Relaxed structures from a DFT study of an N vacancy near the interface of SiO2 on GaN(1-100)

They can include metastable forms and reference structures, such as a clean host or a free molecule. Learned potentials proposed many of the starting structures, and made any amorphous part.

A reaction's end (Ga80H5N79O70Si35, charge +2), relaxed in r2SCAN:
269
Lattice="12.7344 0 0 0 10.3688 0 -0.7418 0.9081 25.2844" pbc="T T T"
N 10.886 4.704 0.41
Ga 10.903 2.731 0.572
N 4.572 4.845 0.623
Ga 10.93 7.938 0.624
Ga 1.392 8.045 0.594
N 10.852 9.89 0.625
N 1.465 10.033 0.585
Ga 1.403 2.798 0.657
N 7.707 4.616 0.689
N 1.394 4.751 0.652
Ga 7.737 8.02 0.668
Ga 4.594 2.888 0.781
Ga 4.551 8.069 0.787
N 4.624 10.02 0.814
Ga 7.731 2.703 0.923
N 7.699 9.987 0.887
Ga 12.477 5.428 1.442
Ga 12.519 0.241 1.464
Ga 9.332 5.367 1.525
N 12.511 2.19 1.556
Ga 6.169 5.432 1.635
Ga 2.966 5.485 1.571
N 9.338 7.314 1.609
N 12.543 7.378 1.572
Ga 9.347 0.214 1.697
Ga 2.987 0.287 1.667
N 2.98 2.237 1.666
N 9.404 2.158 1.712
N 2.921 7.425 1.661
N 6.162 7.375 1.673
Ga 6.152 0.272 1.816
N 6.113 2.21 1.82
N 12.5 4.79 3.334
Ga 12.507 2.829 3.385
N 2.97 4.816 3.422
N 9.34 4.779 3.408
Ga 9.342 7.976 3.437
Ga 12.523 8.013 3.393
N 12.524 9.977 3.359
Ga 9.369 2.827 3.498
Ga 2.966 2.862 3.476
N 6.153 4.808 3.486
Ga 2.943 8.033 3.475
Ga 6.163 8.007 3.5
N 9.348 9.934 3.512
N 2.967 9.989 3.487
Ga 6.151 2.86 3.586
N 6.152 9.955 3.6
Ga 10.959 0.232 4.348
Ga 1.349 0.26 4.333
Ga 1.347 5.435 4.301
Ga 10.938 5.425 4.314
Ga 7.772 0.236 4.434
Ga 4.542 0.259 4.427
N 1.355 2.213 4.364
N 4.536 2.211 4.446
N 7.775 2.194 4.443
N 10.961 2.186 4.398
Ga 7.766 5.43 4.374
Ga 4.548 5.451 4.373
N 1.352 7.385 4.383
N 4.542 7.396 4.41
N 7.761 7.375 4.421
N 10.948 7.374 4.369
Ga 1.359 2.846 6.186
Ga 10.933 2.837 6.209
Ga 4.557 2.855 6.246
N 1.36 4.8 6.173
N 4.561 4.807 6.228
N 7.757 4.799 6.234
N 10.925 4.792 6.184
Ga 1.364 8.03 6.192
Ga 4.558 8.034 6.232
Ga 7.756 8.021 6.247
Ga 10.932 8.021 6.192
N 1.365 9.986 6.198
N 10.942 9.973 6.213
Ga 7.766 2.845 6.253
N 4.551 9.983 6.263
N 7.76 9.972 6.276
Ga 2.952 0.255 7.111
Ga 6.154 0.258 7.14
N 2.948 2.21 7.14
N 12.517 2.2 7.149
Ga 6.16 5.442 7.137
Ga 9.353 5.433 7.138
Ga 12.506 5.438 7.091
Ga 2.95 5.45 7.085
N 12.521 7.388 7.143
Ga 9.361 10.62 7.143
Ga 12.518 10.615 7.111
N 6.16 2.213 7.163
N 9.356 2.205 7.183
N 2.951 7.401 7.152
N 6.14 7.393 7.178
N 9.365 7.386 7.165
Ga -0.244 2.881 8.945
Ga 2.975 2.896 8.93
Ga 6.168 2.866 8.977
Ga 9.342 2.851 9.007
N -0.229 4.832 8.966
N 2.947 4.85 8.951
N 6.158 4.822 9.001
N 9.353 4.805 9.001
Ga -0.133 7.977 8.974
Ga 2.889 8.001 8.988
Ga 6.13 8.038 9
Ga 9.379 8.033 8.982
N -0.186 9.956 8.992
N 2.943 9.968 8.985
N 6.141 9.985 8.981
N 9.363 9.987 8.999
Ga 1.385 0.352 9.76
N 1.371 2.25 9.841
Ga 1.355 5.571 9.821
N 4.554 2.217 9.862
N 10.945 2.211 9.94
Ga 7.765 5.429 9.93
Ga 10.927 5.432 9.943
Ga 4.547 5.474 9.87
N 7.761 7.385 9.877
Ga 4.556 10.621 9.877
Ga 7.737 10.646 9.861
Ga 10.952 10.617 9.9
N 7.74 2.234 9.952
N 4.476 7.427 10.001
N 11.007 7.39 9.965
H 1.179 9.043 11.053
Ga 1.384 2.952 11.606
Ga 4.563 2.897 11.653
N 1.359 4.945 11.663
N 4.537 4.859 11.691
Ga 7.778 8.053 11.66
N 1.343 9.802 11.734
N 4.549 9.992 11.716
N 7.719 10 11.667
Ga 7.718 2.874 11.802
Ga 10.942 2.876 11.765
N 7.783 4.815 11.805
N 10.907 4.819 11.806
Ga 10.987 7.999 11.795
N 10.949 9.954 11.75
Ga 4.569 8.062 11.863
N 2.939 2.246 12.5
N -0.127 2.142 12.587
N 9.345 2.183 12.636
N 6.232 7.369 12.638
Ga 9.304 10.628 12.571
N 6.091 2.18 12.715
Ga 6.145 5.41 12.662
Ga 2.961 5.477 12.662
N 9.344 7.464 12.689
Ga -0.261 10.581 12.678
Ga 6.163 10.591 12.671
Ga 3.053 10.683 12.659
Ga -0.216 5.362 12.759
Ga 9.336 5.466 12.831
N -0.272 7.275 13.048
Ga 1.442 8.34 13.14
N 3.128 7.41 13.318
H 9.369 2.441 13.626
H 2.677 10.132 14.049
O 2.815 4.468 14.13
Si 0.054 2.716 14.249
Si 2.886 2.887 14.163
O -0.2 4.289 14.236
O 5.948 4.446 14.187
O 0.124 9.429 14.222
O 6.048 9.578 14.187
O 9.161 9.861 14.183
Si 5.761 2.869 14.332
Si 6.375 8.015 14.287
Si 9.203 8.267 14.277
O 9.437 5.126 14.61
Si 12.098 7.978 14.648
O 1.53 2.266 14.781
O 4.267 2.361 14.786
O 7.835 7.683 14.912
O 11.715 1.779 15.013
O 5.301 7.084 15.052
Si 3.729 7.443 15.064
O 10.561 7.928 15.073
O 6.673 2.184 15.429
O 0.127 7.268 15.85
O 3.703 8.92 15.754
O 2.927 6.396 15.972
Si 9.357 4.681 16.163
O 10.323 3.411 16.396
Si 11.335 2.197 16.547
O 7.891 4.144 16.553
Si 7.262 2.696 16.851
O 8.224 1.452 17.132
O -0.043 2.706 17.242
O 10.74 0.937 17.346
O 9.745 5.782 17.273
Si 3.916 9.191 17.371
Si 0.126 7.545 17.484
O 0.46 9.127 17.547
Si 2.836 6.401 17.616
O 2.81 10.325 17.702
O 1.28 6.555 18.029
O 3.647 7.734 18.044
O 5.32 9.644 18.039
O 6.272 2.911 18.087
Si 9.343 1.032 18.18
O 3.491 5.096 18.279
O 11.502 7.296 18.28
Si 1.438 9.991 18.503
Si 10.141 6.501 18.667
Si 0.405 2.505 18.79
O 8.996 9.994 18.806
O 0.752 0.955 19.036
O 1.658 3.438 19.025
O 8.933 7.471 19.109
O 9.448 2.229 19.264
O 4.144 2.743 19.43
Si 3.105 3.966 19.396
Si 5.737 2.519 19.558
O 1.816 9.011 19.7
Si 5.65 9.817 19.654
O 11.955 2.949 19.77
Si 8.556 8.852 19.847
O 6.067 0.986 19.902
O 10.44 5.569 19.968
O 6.945 8.926 20.079
Si 10.594 2.371 20.411
O 4.314 9.5 20.536
O 6.392 3.4 20.75
Si 2.907 8.727 20.845
O 10.887 0.874 20.911
O 3.079 4.592 20.875
O 3.249 7.164 20.862
O 8.148 5.322 21.16
O 5.435 5.787 21.208
O 9.445 9.044 21.202
Si 9.742 5.04 21.343
O 10.048 3.449 21.475
Si 6.669 4.78 21.541
Si 3.837 5.843 21.53
O 12.07 8.963 21.764
Si 10.723 9.884 21.775
O 2.075 9.1 22.165
O 10.338 5.718 22.721
Si 0.586 9.263 22.789
O 3.457 5.802 23.112
O 0.324 10.854 23.099
O 6.676 4.682 23.166
O 10.534 10.423 23.282
O 2.635 0.892 23.828
O 8.216 11.041 23.804
O 8.263 6.609 23.936
O 5.432 11.078 23.871
Si 9.869 6.459 24.092
O 5.622 6.833 24.121
Si 1.099 1.285 24.238
Si 6.888 5.862 24.24
O 0.537 8.407 24.156
Si 9.75 1.036 24.258
O 10.098 2.6 24.347
O 0.784 2.847 24.345
O 10.439 7.92 24.349
Si 4.031 6.635 24.357
H 7.045 8.732 24.447
Si 6.867 1.174 24.523
Si 4.036 1.309 24.481
O 4.083 2.905 24.528
O 3.467 8.115 24.511
O 6.969 2.746 24.647
H 0.685 6.004 24.971

A reaction's end (Ga80H5N79O70Si35, charge +2), relaxed in r2SCAN:
269
Lattice="12.7344 0 0 0 10.3688 0 -0.7418 0.9081 25.2844" pbc="T T T"
N 10.876 4.695 0.406
Ga 10.891 2.723 0.57
N 4.563 4.834 0.624
Ga 10.915 7.93 0.612
Ga 1.383 8.035 0.589
N 10.84 9.882 0.626
N 1.454 10.023 0.587
Ga 1.393 2.788 0.659
N 7.696 4.605 0.689
N 1.385 4.741 0.651
Ga 7.721 8.011 0.667
Ga 4.584 2.878 0.784
Ga 4.542 8.058 0.785
N 4.614 10.009 0.817
Ga 7.719 2.693 0.925
N 7.687 9.977 0.89
Ga 12.464 5.417 1.434
Ga 12.507 0.232 1.46
Ga 9.32 5.357 1.52
N 12.5 2.181 1.555
Ga 6.159 5.421 1.636
Ga 2.957 5.474 1.57
N 9.325 7.305 1.602
N 12.528 7.367 1.558
Ga 9.335 0.205 1.698
Ga 2.977 0.276 1.668
N 9.394 2.148 1.713
N 2.97 2.226 1.669
N 2.913 7.414 1.659
N 6.148 7.364 1.679
Ga 6.14 0.261 1.821
N 6.101 2.199 1.825
N 12.486 4.777 3.328
Ga 12.494 2.817 3.384
N 2.962 4.804 3.422
N 9.327 4.769 3.406
Ga 9.323 7.968 3.426
Ga 12.5 8.005 3.37
N 12.51 9.967 3.357
Ga 2.958 2.849 3.478
Ga 9.356 2.818 3.498
N 6.141 4.798 3.488
Ga 2.938 8.021 3.47
Ga 6.146 7.997 3.506
N 9.335 9.924 3.513
N 2.956 9.977 3.491
Ga 6.139 2.848 3.59
N 6.138 9.945 3.607
Ga 10.946 0.225 4.35
Ga 1.337 0.252 4.33
Ga 1.334 5.413 4.291
Ga 10.925 5.413 4.309
N 1.33 7.364 4.346
Ga 4.529 0.246 4.438
Ga 7.759 0.226 4.438
N 1.343 2.202 4.364
N 7.764 2.185 4.447
N 10.949 2.177 4.399
Ga 4.538 5.442 4.376
Ga 7.755 5.419 4.374
N 4.528 7.387 4.429
N 7.748 7.364 4.42
N 10.93 7.364 4.353
N 4.524 2.198 4.453
Ga 1.316 8.02 6.124
Ga 1.348 2.828 6.188
Ga 10.921 2.828 6.211
N 1.346 4.783 6.168
N 4.553 4.793 6.231
N 7.749 4.789 6.234
N 10.913 4.783 6.18
Ga 7.743 8.012 6.242
Ga 10.898 8.018 6.166
N 1.348 9.97 6.195
N 10.932 9.967 6.214
Ga 4.546 2.837 6.256
Ga 7.757 2.834 6.258
Ga 4.539 8.029 6.258
N 4.535 9.972 6.277
N 7.749 9.962 6.281
N 2.935 2.188 7.146
N 12.506 2.196 7.149
Ga 2.938 5.422 7.075
Ga 6.155 5.426 7.143
Ga 9.344 5.424 7.139
Ga 12.493 5.417 7.088
N 2.902 7.374 7.119
N 12.488 7.375 7.116
Ga 2.932 10.601 7.135
Ga 12.51 10.617 7.122
N 6.152 2.201 7.17
N 9.347 2.196 7.186
N 6.132 7.38 7.191
N 9.352 7.38 7.167
Ga 6.143 10.615 7.151
Ga 9.352 10.612 7.152
Ga 2.312 8.011 8.814
N 2.968 4.821 8.944
Ga 12.449 8.037 8.922
Ga -0.231 2.829 8.963
Ga 2.962 2.83 8.951
Ga 6.162 2.846 8.987
Ga 9.34 2.844 9.012
N -0.229 4.81 8.962
N 6.166 4.809 9.005
N 9.358 4.796 8.997
Ga 6.245 8.034 9.002
Ga 9.383 8.031 8.988
N 2.907 9.885 8.991
N -0.21 9.972 8.99
N 6.143 9.97 8.991
N 9.36 9.983 9.008
H 4.06 8.048 9.687
Ga 1.369 5.428 9.822
N 1.369 2.186 9.865
N 4.551 2.181 9.87
N 10.937 2.214 9.95
Ga 4.559 5.445 9.874
Ga 7.779 5.412 9.942
N 7.814 7.369 9.905
Ga 4.54 10.575 9.903
Ga 7.736 10.648 9.883
Ga 10.942 10.626 9.929
N 7.739 2.232 9.961
Ga 10.927 5.416 9.951
N 10.999 7.378 9.977
Ga 1.371 10.582 9.96
N 4.699 7.398 10.14
Ga 1.394 2.927 11.621
Ga 4.568 2.888 11.665
N 1.374 4.947 11.666
N 4.559 4.859 11.691
Ga 7.801 8.059 11.69
N 4.548 10.001 11.744
N 7.733 10.005 11.686
Ga 7.722 2.87 11.819
Ga 10.943 2.881 11.781
N 7.798 4.811 11.808
N 10.911 4.823 11.806
Ga 11.006 8.02 11.813
N 1.413 9.943 11.794
N 10.984 9.973 11.772
Ga 4.617 8.095 12.01
N 2.957 2.297 12.525
N -0.137 2.193 12.602
N 9.348 2.185 12.648
Ga 9.33 10.628 12.594
N 6.095 2.187 12.729
Ga 6.167 5.414 12.672
Ga 2.985 5.491 12.663
N 6.286 7.364 12.691
N 9.364 7.469 12.705
Ga -0.187 10.616 12.694
Ga 6.164 10.597 12.692
Ga 3.012 10.715 12.718
Ga -0.21 5.366 12.756
Ga 9.347 5.474 12.839
Ga 1.426 8.346 12.881
N -0.255 7.276 13.008
N 3.134 7.429 13.295
H 9.371 2.448 13.637
O 2.813 4.516 14.144
Si 2.894 2.932 14.179
O 5.981 4.459 14.197
O 0.172 9.422 14.194
O 6.081 9.572 14.205
O 9.173 9.861 14.203
H 2.91 10.265 14.174
Si 0.053 2.758 14.261
Si 5.769 2.885 14.346
O -0.209 4.332 14.257
Si 6.416 8.012 14.338
Si 9.24 8.268 14.301
O 9.425 5.107 14.611
Si 12.169 7.993 14.625
O 1.53 2.318 14.79
O 4.272 2.425 14.822
O 11.721 1.804 15.017
O 7.878 7.687 14.963
O 10.624 7.933 15.049
O 5.298 7.1 15.063
Si 3.72 7.463 15.061
O 6.684 2.178 15.427
O 0.162 7.259 15.837
O 3.711 8.928 15.772
O 2.933 6.409 15.974
Si 9.351 4.676 16.168
O 10.321 3.412 16.416
Si 11.337 2.2 16.553
O 7.888 4.135 16.569
Si 7.265 2.683 16.855
O 8.225 1.438 17.135
O 10.744 0.931 17.342
O -0.046 2.707 17.256
O 9.733 5.788 17.267
Si 3.918 9.189 17.385
Si 0.136 7.535 17.468
O 0.463 9.118 17.547
Si 2.842 6.401 17.615
O 2.814 10.322 17.724
O 1.286 6.549 18.031
O 6.269 2.888 18.087
O 3.651 7.731 18.06
O 5.324 9.642 18.052
Si 9.35 1.025 18.179
O 3.493 5.09 18.277
O 11.509 7.283 18.264
Si 1.435 9.982 18.508
Si 10.145 6.499 18.659
Si 0.405 2.498 18.8
O 9.004 9.993 18.818
O 0.744 0.945 19.043
O 1.661 3.428 19.03
O 8.941 7.471 19.11
O 9.458 2.227 19.259
O 4.144 2.737 19.433
Si 3.107 3.961 19.392
Si 5.735 2.508 19.561
O 1.808 9.004 19.708
Si 5.65 9.81 19.665
O 11.962 2.943 19.79
O 6.064 0.979 19.922
Si 8.558 8.847 19.851
O 10.438 5.564 19.961
O 6.948 8.919 20.086
Si 10.594 2.368 20.414
O 4.314 9.489 20.546
O 6.393 3.398 20.746
Si 2.903 8.72 20.848
O 10.877 0.871 20.921
O 3.08 4.584 20.873
O 3.241 7.157 20.873
O 8.143 5.325 21.156
O 5.431 5.784 21.214
O 9.441 9.036 21.211
Si 9.737 5.037 21.334
O 10.038 3.447 21.473
Si 6.667 4.777 21.537
Si 3.832 5.834 21.531
O 12.065 8.956 21.765
Si 10.718 9.877 21.779
O 2.072 9.097 22.17
O 10.329 5.713 22.716
Si 0.582 9.255 22.787
O 3.449 5.785 23.114
O 0.315 10.846 23.101
O 6.676 4.671 23.163
O 10.527 10.412 23.289
O 2.625 0.884 23.832
O 8.205 11.03 23.808
O 8.252 6.604 23.941
O 5.422 11.067 23.874
Si 9.858 6.451 24.086
O 5.612 6.819 24.123
Si 1.089 1.276 24.238
Si 6.88 5.85 24.238
O 0.531 8.397 24.154
Si 9.739 1.027 24.258
O 10.087 2.592 24.347
O 0.774 2.838 24.348
O 10.43 7.911 24.342
Si 4.021 6.622 24.357
H 7.018 8.725 24.445
Si 6.855 1.164 24.525
Si 4.026 1.3 24.483
O 4.075 2.895 24.531
O 3.459 8.102 24.51
O 6.956 2.736 24.65
H 0.678 5.99 24.969

A reaction's end (Ga80H5N79O70Si35, charge +2), relaxed in r2SCAN:
269
Lattice="12.7344 0 0 0 10.3688 0 -0.7418 0.9081 25.2844" pbc="T T T"
N 10.89 4.693 0.409
Ga 10.907 2.721 0.57
N 1.396 4.74 0.649
N 4.575 4.834 0.618
Ga 10.934 7.928 0.618
Ga 1.395 8.034 0.59
N 10.856 9.88 0.625
N 1.468 10.022 0.585
Ga 1.407 2.787 0.657
N 7.711 4.605 0.687
Ga 7.741 8.011 0.661
Ga 4.596 2.878 0.778
Ga 4.553 8.058 0.777
N 4.628 10.009 0.812
Ga 7.735 2.693 0.922
N 7.703 9.977 0.886
Ga 12.48 5.416 1.438
Ga 12.523 0.23 1.462
Ga 9.335 5.356 1.52
N 12.514 2.179 1.556
Ga 6.171 5.421 1.628
Ga 2.969 5.473 1.566
N 9.342 7.304 1.605
N 12.545 7.366 1.569
Ga 9.351 0.204 1.695
Ga 2.99 0.276 1.666
N 9.408 2.147 1.712
N 2.984 2.226 1.664
N 2.926 7.413 1.654
N 6.164 7.364 1.662
Ga 6.154 0.261 1.814
N 6.116 2.199 1.818
N 12.503 4.778 3.331
Ga 12.513 2.816 3.385
N 2.975 4.803 3.417
N 9.345 4.77 3.406
Ga 9.35 7.969 3.427
Ga 12.528 8.002 3.387
N 12.528 9.965 3.359
Ga 2.971 2.848 3.474
Ga 9.374 2.818 3.496
N 6.157 4.796 3.48
Ga 2.948 8.02 3.467
Ga 6.158 7.998 3.483
N 9.353 9.925 3.513
N 2.971 9.976 3.485
Ga 6.151 2.848 3.583
N 6.154 9.945 3.601
Ga 1.355 0.245 4.337
Ga 10.967 0.223 4.347
Ga 1.353 5.419 4.297
Ga 10.944 5.416 4.31
Ga 4.542 0.247 4.432
Ga 7.774 0.23 4.428
N 1.359 2.199 4.363
N 4.54 2.198 4.446
N 7.779 2.187 4.444
N 10.964 2.177 4.4
Ga 4.552 5.439 4.368
Ga 7.769 5.414 4.364
N 1.357 7.369 4.37
N 4.548 7.384 4.403
N 7.762 7.361 4.401
N 10.95 7.366 4.369
Ga 1.369 2.828 6.187
Ga 4.555 2.838 6.249
Ga 10.947 2.829 6.21
N 1.366 4.782 6.168
N 4.569 4.791 6.22
N 7.76 4.793 6.23
N 10.93 4.784 6.182
Ga 1.381 8.009 6.176
Ga 4.551 8.024 6.226
Ga 7.723 8.017 6.199
Ga 10.955 8.023 6.185
N 1.37 9.963 6.196
N 10.952 9.969 6.218
Ga 7.763 2.838 6.252
N 4.55 9.971 6.267
N 7.765 9.965 6.279
Ga 9.375 0.268 7.122
N 2.951 2.188 7.138
N 12.523 2.184 7.144
Ga 2.96 5.429 7.081
Ga 6.159 5.432 7.135
Ga 9.358 5.407 7.129
Ga 12.517 5.413 7.094
N -0.208 7.367 7.132
N 2.961 7.378 7.142
N 9.364 7.37 7.137
Ga -0.195 10.605 7.128
Ga 2.945 10.601 7.14
Ga 6.148 10.619 7.146
N 6.165 2.204 7.166
N 9.36 2.209 7.185
N 6.142 7.388 7.177
Ga 9.081 8.136 8.813
Ga 2.965 2.831 8.946
N 2.971 4.799 8.936
Ga 0.027 8.02 8.921
Ga -0.209 2.808 8.96
Ga 9.35 2.838 9.016
Ga 6.159 2.862 8.98
N -0.213 4.773 8.955
N 6.164 4.82 8.996
N 9.359 4.814 9
Ga 2.847 7.982 8.996
Ga 6.054 8.037 9.004
N -0.179 9.95 8.991
N 2.945 9.948 8.99
N 6.142 9.98 8.987
N 9.359 9.99 9.004
Ga 1.391 5.478 9.796
N 1.38 2.174 9.87
N 4.563 2.206 9.871
N 10.942 2.189 9.948
Ga 10.943 5.328 9.95
Ga 7.761 5.414 9.935
Ga 4.547 5.462 9.873
N 7.733 7.381 9.886
Ga 4.539 10.608 9.898
Ga 10.978 10.591 9.926
Ga 7.712 10.671 9.89
N 7.742 2.247 9.956
N 4.455 7.415 10.002
Ga 1.399 10.57 9.954
N 11.461 7.244 10.214
H 12.278 6.863 10.71
Ga 1.39 2.94 11.613
Ga 4.559 2.9 11.662
N 4.54 4.865 11.69
N 1.348 4.957 11.658
Ga 7.768 8.078 11.677
N 4.536 10.01 11.73
N 7.721 10.017 11.681
Ga 7.709 2.882 11.82
Ga 10.94 2.856 11.79
N 7.782 4.826 11.799
N 10.899 4.795 11.821
N 1.399 9.933 11.8
N 10.967 9.991 11.788
Ga 4.54 8.086 11.875
Ga 10.992 8.068 11.92
N 2.95 2.301 12.523
N -0.134 2.194 12.609
N 6.228 7.386 12.628
Ga 9.305 10.643 12.604
N 6.089 2.193 12.724
N 9.332 2.193 12.656
Ga 6.139 5.431 12.657
Ga 2.959 5.5 12.652
N 9.332 7.472 12.691
Ga -0.183 10.623 12.706
Ga 6.135 10.599 12.685
Ga 3.004 10.715 12.713
Ga -0.224 5.35 12.788
Ga 9.333 5.467 12.833
Ga 1.403 8.343 12.898
N -0.274 7.266 13.067
N 3.103 7.434 13.276
H 9.357 2.462 13.643
O 2.803 4.522 14.137
Si 2.894 2.938 14.174
O 5.996 4.471 14.184
O 0.146 9.427 14.213
O 6.07 9.583 14.199
O 9.14 9.856 14.202
H 2.908 10.276 14.174
Si 0.058 2.748 14.272
Si 5.773 2.9 14.34
O -0.216 4.32 14.283
Si 6.367 8.016 14.287
Si 9.2 8.264 14.3
O 9.425 5.133 14.612
Si 12.145 7.999 14.664
O 1.538 2.316 14.796
O 4.277 2.443 14.819
O 7.827 7.667 14.916
O 11.73 1.786 15.023
O 5.265 7.088 15.014
Si 3.692 7.47 15.035
O 10.586 7.936 15.049
O 6.693 2.201 15.424
O 3.712 8.93 15.758
O 0.122 7.267 15.882
O 2.9 6.429 15.962
Si 9.357 4.686 16.166
O 10.308 3.402 16.384
Si 11.33 2.199 16.55
O 7.893 4.157 16.576
Si 7.265 2.704 16.855
O 8.216 1.454 17.145
O 10.736 0.934 17.342
O -0.061 2.723 17.258
O 9.767 5.785 17.27
Si 3.92 9.193 17.37
Si 0.127 7.552 17.506
Si 2.833 6.413 17.605
O 0.456 9.135 17.566
O 2.817 10.328 17.709
O 3.651 7.738 18.047
O 5.324 9.644 18.043
O 6.264 2.915 18.083
O 1.285 6.565 18.052
Si 9.343 1.028 18.182
O 3.492 5.099 18.255
O 11.505 7.304 18.311
Si 1.444 10 18.508
Si 10.146 6.499 18.672
Si 0.404 2.516 18.797
O 9.002 9.988 18.808
O 0.761 0.968 19.038
O 1.653 3.456 19.02
O 8.93 7.463 19.112
O 9.458 2.224 19.266
O 4.137 2.745 19.42
Si 3.106 3.976 19.377
Si 5.729 2.52 19.551
O 1.82 9.025 19.71
Si 5.653 9.819 19.655
O 11.962 2.949 19.794
Si 8.557 8.847 19.847
O 6.066 0.99 19.901
O 10.437 5.557 19.969
O 6.948 8.929 20.083
Si 10.598 2.365 20.418
O 4.321 9.505 20.544
O 6.383 3.402 20.745
Si 2.913 8.733 20.848
O 10.888 0.867 20.917
O 3.089 4.6 20.858
O 3.254 7.171 20.865
O 8.148 5.317 21.164
O 5.442 5.796 21.208
O 9.448 9.035 21.203
Si 9.742 5.029 21.343
O 10.042 3.439 21.482
Si 6.667 4.778 21.538
Si 3.843 5.846 21.521
O 12.074 8.953 21.764
Si 10.726 9.873 21.774
O 2.08 9.096 22.172
O 10.342 5.707 22.721
Si 0.589 9.254 22.787
O 3.464 5.79 23.105
O 0.324 10.845 23.101
O 6.671 4.673 23.163
O 10.537 10.408 23.285
O 2.638 0.884 23.829
O 8.22 11.031 23.804
O 8.266 6.597 23.937
O 5.436 11.067 23.871
Si 9.872 6.447 24.089
O 5.626 6.826 24.126
Si 1.101 1.275 24.236
Si 6.89 5.851 24.236
O 0.537 8.396 24.154
Si 9.755 1.025 24.256
O 10.104 2.589 24.347
O 0.786 2.838 24.345
O 10.442 7.907 24.347
Si 4.033 6.624 24.351
H 7.055 8.724 24.44
Si 6.871 1.165 24.522
Si 4.039 1.3 24.479
O 4.089 2.895 24.526
O 3.467 8.103 24.503
O 6.974 2.737 24.646
H 0.687 5.99 24.968
